Relaxed structures from a DFT study of a neutral C atom on Si's site in H-covered Si(001)-2×1, strained by +1.5% in its plane

They can include metastable forms and reference structures, such as a clean host or a free molecule. Learned potentials proposed many of the starting structures, and made any amorphous part.

A slab (CH48Si223), relaxed in r2SCAN+rVV10 with the first 64 atoms held:
272
Lattice="15.6054 0 0 0 15.6054 0 0 0 32.5" pbc="T T F"
H 1.144 1.951 6
H 2.758 1.951 6
H 5.045 1.951 6
H 6.659 1.951 6
H 8.946 1.951 6
H 10.56 1.951 6
H 12.848 1.951 6
H 14.462 1.951 6
H 1.144 5.852 6
H 2.758 5.852 6
H 5.045 5.852 6
H 6.659 5.852 6
H 8.946 5.852 6
H 10.56 5.852 6
H 12.848 5.852 6
H 14.462 5.852 6
H 1.144 9.753 6
H 2.758 9.753 6
H 5.045 9.753 6
H 6.659 9.753 6
H 8.946 9.753 6
H 10.56 9.753 6
H 12.848 9.753 6
H 14.462 9.753 6
H 1.144 13.655 6
H 2.758 13.655 6
H 5.045 13.655 6
H 6.659 13.655 6
H 8.946 13.655 6
H 10.56 13.655 6
H 12.848 13.655 6
H 14.462 13.655 6
Si 0 1.951 6.955
Si 3.901 1.951 6.955
Si 7.803 1.951 6.955
Si 11.704 1.951 6.955
Si 0 5.852 6.955
Si 3.901 5.852 6.955
Si 7.803 5.852 6.955
Si 11.704 5.852 6.955
Si 0 9.753 6.955
Si 3.901 9.753 6.955
Si 7.803 9.753 6.955
Si 11.704 9.753 6.955
Si 0 13.655 6.955
Si 3.901 13.655 6.955
Si 7.803 13.655 6.955
Si 11.704 13.655 6.955
Si 0 0 8.3
Si 3.901 0 8.3
Si 7.803 0 8.3
Si 11.704 0 8.3
Si 0 3.901 8.3
Si 3.901 3.901 8.3
Si 7.803 3.901 8.3
Si 11.704 3.901 8.3
Si 0 7.803 8.3
Si 3.901 7.803 8.3
Si 7.803 7.803 8.3
Si 11.704 7.803 8.3
Si 0 11.704 8.3
Si 3.901 11.704 8.3
Si 7.803 11.704 8.3
Si 11.704 11.704 8.3
Si 5.852 -0.001 9.645
Si 9.753 -0.001 9.639
Si 13.654 -0.001 9.645
Si 1.951 3.9 9.64
Si 5.852 3.901 9.645
Si 9.753 3.901 9.638
Si 13.654 3.901 9.645
Si 1.951 7.804 9.64
Si 5.852 7.803 9.645
Si 9.753 7.803 9.638
Si 13.654 7.803 9.645
Si 1.951 11.708 9.642
Si 5.852 11.705 9.645
Si 9.753 11.705 9.639
Si 13.654 11.705 9.645
Si 1.951 15.602 9.642
Si 1.951 1.947 10.98
Si 5.853 1.95 10.99
Si 9.753 1.95 10.978
Si 13.654 1.95 10.99
Si 1.951 5.852 10.98
Si 5.853 5.852 10.989
Si 9.753 5.852 10.977
Si 13.654 5.852 10.989
Si 1.951 9.757 10.98
Si 5.853 9.754 10.99
Si 9.753 9.754 10.978
Si 13.654 9.754 10.99
Si 1.951 13.655 10.994
Si 5.854 13.655 10.992
Si 9.753 13.655 10.982
Si 13.653 13.655 10.992
Si 0.005 1.947 12.327
Si 3.896 1.948 12.327
Si 7.811 1.95 12.327
Si 11.696 1.95 12.327
Si 0.005 5.852 12.328
Si 3.897 5.852 12.328
Si 7.81 5.852 12.326
Si 11.697 5.852 12.326
Si 0.005 9.756 12.327
Si 3.896 9.757 12.327
Si 7.811 9.754 12.327
Si 11.696 9.754 12.327
Si 3.904 13.655 12.339
Si 7.81 13.654 12.332
Si 11.697 13.655 12.332
Si 15.603 13.654 12.339
Si 0 0.004 13.681
Si 3.902 0.004 13.681
Si 7.815 0.001 13.674
Si 11.692 0.002 13.674
Si 0.009 3.898 13.667
Si 3.893 3.898 13.667
Si 7.814 3.9 13.668
Si 11.693 3.901 13.668
Si 0.009 7.806 13.667
Si 3.893 7.806 13.667
Si 7.814 7.803 13.668
Si 11.693 7.804 13.668
Si 0 11.7 13.681
Si 3.902 11.7 13.681
Si 7.815 11.702 13.674
Si 11.692 11.703 13.674
Si 5.866 0.01 15.01
Si 9.754 0.001 15.04
Si 13.641 0.01 15.01
Si 1.951 3.898 15.028
Si 5.854 3.899 14.988
Si 9.754 3.902 15.034
Si 13.653 3.899 14.988
Si 1.951 7.806 15.028
Si 5.854 7.805 14.988
Si 9.754 7.802 15.034
Si 13.653 7.805 14.988
Si 1.951 11.707 15.032
Si 5.865 11.694 15.01
Si 9.753 11.703 15.041
Si 13.641 11.694 15.01
Si 1.951 15.603 15.032
Si 5.873 1.968 16.35
Si 13.634 1.968 16.35
Si 5.847 5.852 16.311
Si 13.66 5.852 16.311
Si 5.873 9.736 16.35
Si 13.634 9.736 16.35
Si 5.861 13.655 16.332
Si 13.647 13.655 16.332
Si 1.951 1.946 16.378
Si 9.754 1.954 16.391
Si 1.951 5.852 16.374
Si 9.754 5.852 16.385
Si 1.951 9.758 16.378
Si 9.754 9.75 16.392
Si 1.951 13.655 16.387
Si 9.754 13.655 16.392
Si 3.934 1.948 17.691
Si 15.574 1.948 17.691
Si 7.799 1.977 17.736
Si 11.708 1.977 17.736
Si 3.932 5.852 17.684
Si 7.758 5.852 17.684
Si 11.749 5.852 17.684
Si 15.575 5.852 17.684
Si 7.799 9.727 17.736
Si 11.708 9.727 17.736
Si 3.934 9.756 17.691
Si 15.573 9.756 17.691
Si 3.938 13.655 17.696
Si 7.776 13.655 17.71
Si 11.732 13.654 17.71
Si 15.569 13.655 17.696
Si 3.951 -0.001 19.038
Si 7.76 0.007 19.05
Si 11.747 0.007 19.05
Si 15.556 0 19.038
Si 3.941 3.9 19.022
Si 15.566 3.9 19.022
Si 3.941 7.804 19.022
Si 15.566 7.804 19.022
Si 3.951 11.704 19.038
Si 7.76 11.697 19.05
Si 11.747 11.696 19.05
Si 15.556 11.704 19.038
Si 11.714 3.95 19.082
Si 7.793 3.95 19.082
Si 7.793 7.754 19.082
Si 11.714 7.754 19.082
Si 1.951 -0.001 20.273
Si 9.754 0.049 20.291
Si 1.951 3.905 20.272
Si 1.951 7.799 20.272
Si 1.951 11.705 20.273
Si 9.754 11.655 20.291
Si 5.844 3.898 20.449
Si 13.664 3.898 20.449
Si 9.754 4.185 20.413
Si 9.754 7.519 20.413
Si 5.844 7.806 20.449
Si 13.663 7.806 20.449
Si 5.852 0.002 20.485
Si 13.656 0.002 20.485
Si 5.851 11.703 20.485
Si 13.656 11.702 20.485
C 9.754 5.852 21.484
Si 1.951 1.952 21.571
Si 9.754 2.064 21.568
Si 1.951 5.852 21.58
Si 9.754 9.64 21.568
Si 1.951 9.752 21.571
Si 1.951 13.655 21.577
Si 9.753 13.655 21.581
Si 5.925 5.852 21.791
Si 13.583 5.852 21.791
Si 5.849 1.96 21.856
Si 13.658 1.96 21.856
Si 5.849 9.744 21.855
Si 13.658 9.744 21.856
Si 5.853 13.655 21.87
Si 13.654 13.655 21.87
Si 8.195 5.853 22.723
Si 11.313 5.853 22.723
Si 0.124 1.955 23.067
Si 3.778 1.955 23.067
Si 7.921 1.963 23.059
Si 11.586 1.963 23.059
Si 0.071 5.852 23.058
Si 3.831 5.852 23.058
Si 0.124 9.749 23.067
Si 3.778 9.749 23.066
Si 7.921 9.741 23.059
Si 11.586 9.741 23.059
Si 0.123 13.655 23.074
Si 3.779 13.655 23.074
Si 7.926 13.655 23.078
Si 11.581 13.655 23.078
Si 8.562 3.967 24.125
Si 10.945 3.967 24.126
Si 8.562 7.738 24.126
Si 10.945 7.738 24.126
Si 0.744 0.004 24.267
Si 3.158 0.004 24.267
Si 8.548 0.013 24.261
Si 10.959 0.013 24.262
Si 0.741 3.914 24.255
Si 3.161 3.914 24.255
Si 0.741 7.79 24.255
Si 3.161 7.79 24.255
Si 0.744 11.7 24.267
Si 3.158 11.7 24.266
Si 8.548 11.691 24.261
Si 10.959 11.691 24.261
H 7.971 4.222 25.472
H 11.537 4.222 25.472
H 7.971 7.483 25.473
H 11.537 7.483 25.473
H 0.23 0.007 25.669
H 3.672 0.007 25.669
H 8.035 0.023 25.664
H 11.473 0.024 25.664
H 0.24 3.906 25.662
H 3.662 3.906 25.663
H 0.241 7.798 25.663
H 3.661 7.799 25.662
H 0.23 11.696 25.669
H 3.673 11.697 25.668
H 8.034 11.681 25.664
H 11.473 11.681 25.664

A slab (CH48Si223), relaxed in r2SCAN+rVV10 with the first 64 atoms held:
272
Lattice="15.6054 0 0 0 15.6054 0 0 0 32.5" pbc="T T F"
H 1.144 1.951 6
H 2.758 1.951 6
H 5.045 1.951 6
H 6.659 1.951 6
H 8.946 1.951 6
H 10.56 1.951 6
H 12.848 1.951 6
H 14.462 1.951 6
H 1.144 5.852 6
H 2.758 5.852 6
H 5.045 5.852 6
H 6.659 5.852 6
H 8.946 5.852 6
H 10.56 5.852 6
H 12.848 5.852 6
H 14.462 5.852 6
H 1.144 9.753 6
H 2.758 9.753 6
H 5.045 9.753 6
H 6.659 9.753 6
H 8.946 9.753 6
H 10.56 9.753 6
H 12.848 9.753 6
H 14.462 9.753 6
H 1.144 13.655 6
H 2.758 13.655 6
H 5.045 13.655 6
H 6.659 13.655 6
H 8.946 13.655 6
H 10.56 13.655 6
H 12.848 13.655 6
H 14.462 13.655 6
Si 0 1.951 6.955
Si 3.901 1.951 6.955
Si 7.803 1.951 6.955
Si 11.704 1.951 6.955
Si 0 5.852 6.955
Si 3.901 5.852 6.955
Si 7.803 5.852 6.955
Si 11.704 5.852 6.955
Si 0 9.753 6.955
Si 3.901 9.753 6.955
Si 7.803 9.753 6.955
Si 11.704 9.753 6.955
Si 0 13.655 6.955
Si 3.901 13.655 6.955
Si 7.803 13.655 6.955
Si 11.704 13.655 6.955
Si 0 0 8.3
Si 3.901 0 8.3
Si 7.803 0 8.3
Si 11.704 0 8.3
Si 0 3.901 8.3
Si 3.901 3.901 8.3
Si 7.803 3.901 8.3
Si 11.704 3.901 8.3
Si 0 7.803 8.3
Si 3.901 7.803 8.3
Si 7.803 7.803 8.3
Si 11.704 7.803 8.3
Si 0 11.704 8.3
Si 3.901 11.704 8.3
Si 7.803 11.704 8.3
Si 11.704 11.704 8.3
Si 1.95 0 9.639
Si 5.852 0 9.647
Si 9.754 0 9.639
Si 1.95 3.902 9.638
Si 5.852 3.902 9.645
Si 9.754 3.902 9.638
Si 13.655 3.903 9.647
Si 1.95 7.803 9.638
Si 5.852 7.803 9.645
Si 9.754 7.803 9.638
Si 13.655 7.803 9.647
Si 1.95 11.703 9.638
Si 5.852 11.704 9.645
Si 9.754 11.703 9.638
Si 13.655 11.703 9.647
Si 13.655 0 9.655
Si 1.949 1.952 10.977
Si 5.852 1.953 10.991
Si 9.755 1.952 10.977
Si 13.655 1.958 11.001
Si 1.95 5.853 10.977
Si 5.852 5.852 10.99
Si 9.754 5.853 10.977
Si 13.655 5.853 10.994
Si 1.95 9.753 10.977
Si 5.852 9.753 10.99
Si 9.754 9.753 10.977
Si 13.655 9.753 10.994
Si 13.655 13.647 11.001
Si 1.949 13.653 10.977
Si 5.852 13.653 10.991
Si 9.755 13.653 10.977
Si 0.013 1.959 12.336
Si 3.891 1.953 12.325
Si 7.813 1.953 12.325
Si 11.691 1.96 12.336
Si 0.01 5.854 12.33
Si 3.893 5.853 12.326
Si 7.811 5.853 12.326
Si 11.694 5.854 12.33
Si 0.01 9.751 12.33
Si 3.893 9.753 12.326
Si 7.811 9.752 12.326
Si 11.694 9.752 12.33
Si 0.013 13.646 12.336
Si 11.691 13.646 12.336
Si 3.891 13.652 12.325
Si 7.813 13.652 12.325
Si 0.011 0 13.666
Si 3.888 0 13.663
Si 7.816 0 13.663
Si 11.693 0 13.666
Si 0.022 3.913 13.686
Si 3.889 3.904 13.67
Si 7.815 3.904 13.67
Si 11.682 3.914 13.686
Si 0.015 7.802 13.674
Si 3.891 7.803 13.669
Si 7.813 7.802 13.669
Si 11.69 7.803 13.674
Si 0.022 11.691 13.686
Si 3.889 11.702 13.67
Si 7.815 11.701 13.67
Si 11.682 11.692 13.686
Si 1.949 0 15.03
Si 5.852 0 14.975
Si 9.756 0 15.03
Si 13.655 0 14.984
Si 5.852 3.901 14.98
Si 13.655 3.905 14.99
Si 1.956 7.803 15.042
Si 5.852 7.803 14.987
Si 9.748 7.803 15.042
Si 13.655 7.803 14.986
Si 5.852 11.704 14.98
Si 13.655 11.7 14.99
Si 1.967 3.922 15.062
Si 9.737 3.922 15.062
Si 1.967 11.683 15.062
Si 9.737 11.684 15.062
Si 5.852 1.949 16.306
Si 13.655 1.95 16.316
Si 5.852 5.848 16.314
Si 13.655 5.856 16.32
Si 13.655 9.75 16.32
Si 5.852 9.757 16.314
Si 5.852 13.657 16.306
Si 13.655 13.655 16.316
Si 1.947 1.95 16.384
Si 9.757 1.95 16.384
Si 1.98 5.883 16.43
Si 9.724 5.883 16.43
Si 1.98 9.723 16.43
Si 9.724 9.723 16.43
Si 1.947 13.655 16.384
Si 9.757 13.655 16.384
Si 3.937 1.949 17.678
Si 7.767 1.949 17.678
Si 11.744 1.949 17.695
Si 15.566 1.949 17.695
Si 3.991 5.895 17.749
Si 7.713 5.895 17.749
Si 11.738 5.855 17.695
Si 15.572 5.855 17.695
Si 3.991 9.71 17.749
Si 7.713 9.71 17.749
Si 11.738 9.751 17.695
Si 15.572 9.751 17.695
Si 3.937 13.656 17.678
Si 7.767 13.657 17.678
Si 11.744 13.657 17.695
Si 15.566 13.657 17.695
Si 3.949 0 19.016
Si 7.755 0 19.016
Si 11.762 0 19.043
Si 15.548 0 19.043
Si 3.955 3.901 19.012
Si 7.749 3.901 19.012
Si 11.756 3.9 19.034
Si 15.554 3.9 19.034
Si 11.719 7.803 19.03
Si 15.591 7.803 19.03
Si 3.955 11.704 19.012
Si 7.749 11.704 19.012
Si 11.756 11.705 19.034
Si 15.554 11.705 19.034
Si 4.215 7.803 19.199
Si 7.489 7.803 19.199
Si 2.04 7.803 20.234
Si 9.664 7.803 20.234
Si 1.953 0 20.258
Si 9.751 0 20.258
Si 1.956 3.905 20.254
Si 9.748 3.905 20.254
Si 1.956 11.701 20.254
Si 9.748 11.701 20.254
Si 5.852 0 20.446
Si 5.852 3.987 20.438
C 5.852 7.803 20.415
Si 5.852 11.619 20.438
Si 13.655 0 20.509
Si 13.655 3.9 20.486
Si 13.655 7.803 20.481
Si 13.655 11.705 20.486
Si 1.943 5.868 21.536
Si 9.761 5.868 21.536
Si 1.943 9.737 21.536
Si 9.761 9.737 21.536
Si 1.958 1.952 21.556
Si 9.746 1.952 21.556
Si 5.852 6.139 21.595
Si 5.852 9.466 21.596
Si 1.958 13.653 21.556
Si 9.746 13.653 21.556
Si 5.852 1.987 21.816
Si 5.852 13.618 21.816
Si 13.655 1.962 21.891
Si 13.655 5.852 21.867
Si 13.655 9.754 21.866
Si 13.655 13.643 21.891
Si 3.83 5.924 22.936
Si 7.874 5.923 22.936
Si 3.83 9.682 22.936
Si 7.874 9.682 22.936
Si 3.803 1.953 23.03
Si 7.902 1.953 23.03
Si 3.803 13.653 23.03
Si 7.902 13.653 23.03
Si 0.15 1.962 23.077
Si 11.554 1.962 23.077
Si 0.135 5.861 23.052
Si 11.569 5.861 23.052
Si 0.135 9.745 23.052
Si 11.569 9.745 23.052
Si 0.15 13.644 23.077
Si 11.554 13.644 23.077
Si 3.193 0 24.242
Si 8.511 0 24.242
Si 0.831 3.929 24.234
Si 10.873 3.929 24.234
Si 3.256 3.955 24.163
Si 8.448 3.955 24.163
Si 0.765 7.803 24.25
Si 3.171 7.803 24.207
Si 8.533 7.803 24.207
Si 10.939 7.803 24.25
Si 0.831 11.677 24.235
Si 3.256 11.651 24.163
Si 8.448 11.65 24.163
Si 10.873 11.677 24.235
Si 0.78 0 24.261
Si 10.924 0 24.261
H 3.722 0 25.638
H 7.982 0 25.638
H 3.792 3.993 25.556
H 7.912 3.993 25.556
H 3.731 7.803 25.591
H 7.973 7.803 25.591
H 3.791 11.613 25.557
H 7.913 11.612 25.557
H 0.282 0 25.669
H 11.422 0 25.669
H 0.375 3.94 25.657
H 11.329 3.941 25.657
H 0.261 7.803 25.655
H 11.443 7.803 25.655
H 0.375 11.665 25.657
H 11.329 11.665 25.657

A slab (CH48Si223), relaxed in r2SCAN+rVV10 with the first 64 atoms held:
272
Lattice="15.6054 0 0 0 15.6054 0 0 0 32.5" pbc="T T F"
H 1.144 1.951 6
H 2.758 1.951 6
H 5.045 1.951 6
H 6.659 1.951 6
H 8.946 1.951 6
H 10.56 1.951 6
H 12.848 1.951 6
H 14.462 1.951 6
H 1.144 5.852 6
H 2.758 5.852 6
H 5.045 5.852 6
H 6.659 5.852 6
H 8.946 5.852 6
H 10.56 5.852 6
H 12.848 5.852 6
H 14.462 5.852 6
H 1.144 9.753 6
H 2.758 9.753 6
H 5.045 9.753 6
H 6.659 9.753 6
H 8.946 9.753 6
H 10.56 9.753 6
H 12.848 9.753 6
H 14.462 9.753 6
H 1.144 13.655 6
H 2.758 13.655 6
H 5.045 13.655 6
H 6.659 13.655 6
H 8.946 13.655 6
H 10.56 13.655 6
H 12.848 13.655 6
H 14.462 13.655 6
Si 0 1.951 6.955
Si 3.901 1.951 6.955
Si 7.803 1.951 6.955
Si 11.704 1.951 6.955
Si 0 5.852 6.955
Si 3.901 5.852 6.955
Si 7.803 5.852 6.955
Si 11.704 5.852 6.955
Si 0 9.753 6.955
Si 3.901 9.753 6.955
Si 7.803 9.753 6.955
Si 11.704 9.753 6.955
Si 0 13.655 6.955
Si 3.901 13.655 6.955
Si 7.803 13.655 6.955
Si 11.704 13.655 6.955
Si 0 0 8.3
Si 3.901 0 8.3
Si 7.803 0 8.3
Si 11.704 0 8.3
Si 0 3.901 8.3
Si 3.901 3.901 8.3
Si 7.803 3.901 8.3
Si 11.704 3.901 8.3
Si 0 7.803 8.3
Si 3.901 7.803 8.3
Si 7.803 7.803 8.3
Si 11.704 7.803 8.3
Si 0 11.704 8.3
Si 3.901 11.704 8.3
Si 7.803 11.704 8.3
Si 11.704 11.704 8.3
Si 1.951 0 9.65
Si 5.851 0 9.645
Si 9.753 0 9.639
Si 13.656 0 9.645
Si 1.951 3.902 9.641
Si 5.852 3.902 9.644
Si 9.753 3.901 9.637
Si 13.655 3.902 9.644
Si 1.951 7.803 9.641
Si 5.852 7.803 9.644
Si 9.753 7.803 9.637
Si 13.655 7.803 9.644
Si 1.951 11.703 9.641
Si 5.852 11.704 9.644
Si 9.753 11.704 9.638
Si 13.655 11.704 9.644
Si 1.951 1.958 10.991
Si 5.851 1.952 10.989
Si 9.753 1.952 10.979
Si 13.656 1.952 10.989
Si 1.951 5.852 10.983
Si 5.852 5.853 10.989
Si 9.753 5.852 10.976
Si 13.654 5.852 10.989
Si 1.951 9.753 10.983
Si 5.852 9.753 10.989
Si 9.753 9.753 10.976
Si 13.654 9.753 10.989
Si 1.951 13.647 10.991
Si 5.851 13.654 10.989
Si 9.753 13.653 10.979
Si 13.656 13.654 10.989
Si 0 1.959 12.337
Si 3.901 1.96 12.337
Si 7.808 1.952 12.325
Si 11.699 1.952 12.325
Si 0.004 5.853 12.329
Si 3.898 5.854 12.329
Si 7.81 5.853 12.324
Si 11.696 5.853 12.324
Si 0.004 9.752 12.329
Si 3.898 9.752 12.329
Si 7.81 9.752 12.324
Si 11.696 9.753 12.324
Si 0 13.646 12.337
Si 3.901 13.646 12.337
Si 7.808 13.653 12.325
Si 11.699 13.653 12.325
Si 0.009 0 13.669
Si 3.893 0 13.669
Si 7.812 0 13.664
Si 11.695 0 13.664
Si 3.905 3.914 13.687
Si 7.812 3.903 13.667
Si 11.694 3.903 13.667
Si 15.602 3.914 13.687
Si 0.006 7.802 13.673
Si 3.896 7.803 13.673
Si 7.816 7.803 13.667
Si 11.691 7.803 13.667
Si 3.905 11.692 13.687
Si 7.813 11.702 13.668
Si 11.694 11.702 13.668
Si 15.602 11.691 13.687
Si 1.951 0 15.031
Si 5.854 0 14.986
Si 9.753 0 15.026
Si 13.653 0 14.986
Si 1.951 3.906 15.034
Si 5.873 3.924 15.016
Si 9.753 3.897 15.025
Si 13.634 3.924 15.016
Si 1.951 7.803 15.029
Si 5.86 7.803 14.993
Si 9.753 7.803 15.034
Si 13.647 7.803 14.993
Si 1.951 11.7 15.034
Si 5.873 11.682 15.016
Si 9.753 11.708 15.025
Si 13.634 11.682 15.016
Si 5.855 1.953 16.318
Si 13.652 1.953 16.319
Si 5.855 13.653 16.319
Si 13.652 13.653 16.319
Si 9.754 1.949 16.378
Si 1.951 1.952 16.381
Si 9.753 5.843 16.376
Si 1.951 5.856 16.382
Si 5.886 5.885 16.363
Si 13.621 5.885 16.363
Si 1.951 9.75 16.382
Si 5.886 9.72 16.363
Si 13.621 9.72 16.363
Si 9.753 9.762 16.376
Si 1.951 13.653 16.381
Si 9.754 13.657 16.378
Si 7.771 1.95 17.689
Si 11.736 1.95 17.689
Si 3.937 1.953 17.688
Si 15.57 1.953 17.689
Si 3.939 5.857 17.691
Si 7.824 5.891 17.749
Si 11.683 5.891 17.749
Si 15.568 5.857 17.691
Si 3.939 9.748 17.691
Si 7.824 9.714 17.749
Si 11.683 9.714 17.749
Si 15.568 9.748 17.691
Si 3.937 13.653 17.688
Si 7.771 13.656 17.689
Si 11.736 13.656 17.689
Si 15.57 13.653 17.688
Si 3.949 0 19.027
Si 7.754 0 19.029
Si 11.753 0 19.029
Si 15.558 0 19.027
Si 3.951 3.904 19.029
Si 7.76 3.904 19.023
Si 11.747 3.903 19.024
Si 15.556 3.905 19.029
Si 3.984 7.803 19.027
Si 15.523 7.803 19.027
Si 3.951 11.701 19.029
Si 7.76 11.702 19.023
Si 11.747 11.702 19.024
Si 15.556 11.701 19.029
Si 8.048 7.803 19.191
Si 11.459 7.803 19.191
C 9.754 7.803 20.247
Si 1.951 0 20.265
Si 9.753 0 20.26
Si 1.951 3.904 20.266
Si 9.753 4.002 20.252
Si 1.951 7.803 20.265
Si 9.754 11.604 20.252
Si 1.951 11.701 20.266
Si 5.94 7.803 20.447
Si 13.567 7.803 20.447
Si 5.849 0 20.469
Si 13.658 0 20.469
Si 5.855 3.909 20.467
Si 13.652 3.909 20.467
Si 5.855 11.697 20.467
Si 13.652 11.696 20.467
Si 9.754 6.144 21.354
Si 9.754 9.462 21.354
Si 9.754 1.997 21.547
Si 9.754 13.609 21.547
Si 1.951 1.952 21.565
Si 1.951 5.855 21.568
Si 1.951 9.75 21.568
Si 1.951 13.654 21.565
Si 5.848 1.955 21.846
Si 13.659 1.954 21.846
Si 5.846 5.873 21.833
Si 13.661 5.873 21.833
Si 5.846 9.733 21.833
Si 13.661 9.733 21.833
Si 5.849 13.651 21.846
Si 13.659 13.651 21.846
Si 7.962 5.929 22.925
Si 11.545 5.929 22.925
Si 7.962 9.677 22.925
Si 11.545 9.676 22.925
Si 7.923 1.959 23.039
Si 11.584 1.959 23.039
Si 7.923 13.646 23.039
Si 11.584 13.646 23.039
Si 0.122 1.952 23.06
Si 3.779 1.952 23.06
Si 0.119 5.858 23.06
Si 3.783 5.858 23.059
Si 0.119 9.747 23.06
Si 3.783 9.748 23.059
Si 0.122 13.653 23.06
Si 3.78 13.653 23.06
Si 8.557 3.967 24.125
Si 10.95 3.967 24.125
Si 8.557 11.638 24.125
Si 10.95 11.638 24.125
Si 8.549 0 24.237
Si 10.958 0 24.237
Si 8.548 7.803 24.237
Si 10.959 7.803 24.237
Si 0.744 0 24.256
Si 3.158 0 24.256
Si 0.743 3.905 24.254
Si 3.158 3.905 24.254
Si 0.745 7.803 24.262
Si 3.157 7.803 24.262
Si 0.744 11.7 24.254
Si 3.158 11.7 24.254
H 8.033 4.095 25.518
H 11.474 4.096 25.519
H 8.033 11.51 25.519
H 11.474 11.51 25.518
H 8.034 0 25.638
H 11.473 0 25.638
H 7.992 7.802 25.622
H 11.515 7.803 25.622
H 0.23 0 25.658
H 3.672 0 25.658
H 0.23 3.905 25.657
H 3.671 3.906 25.657
H 0.228 7.802 25.663
H 3.674 7.803 25.663
H 0.231 11.699 25.657
H 3.671 11.699 25.657
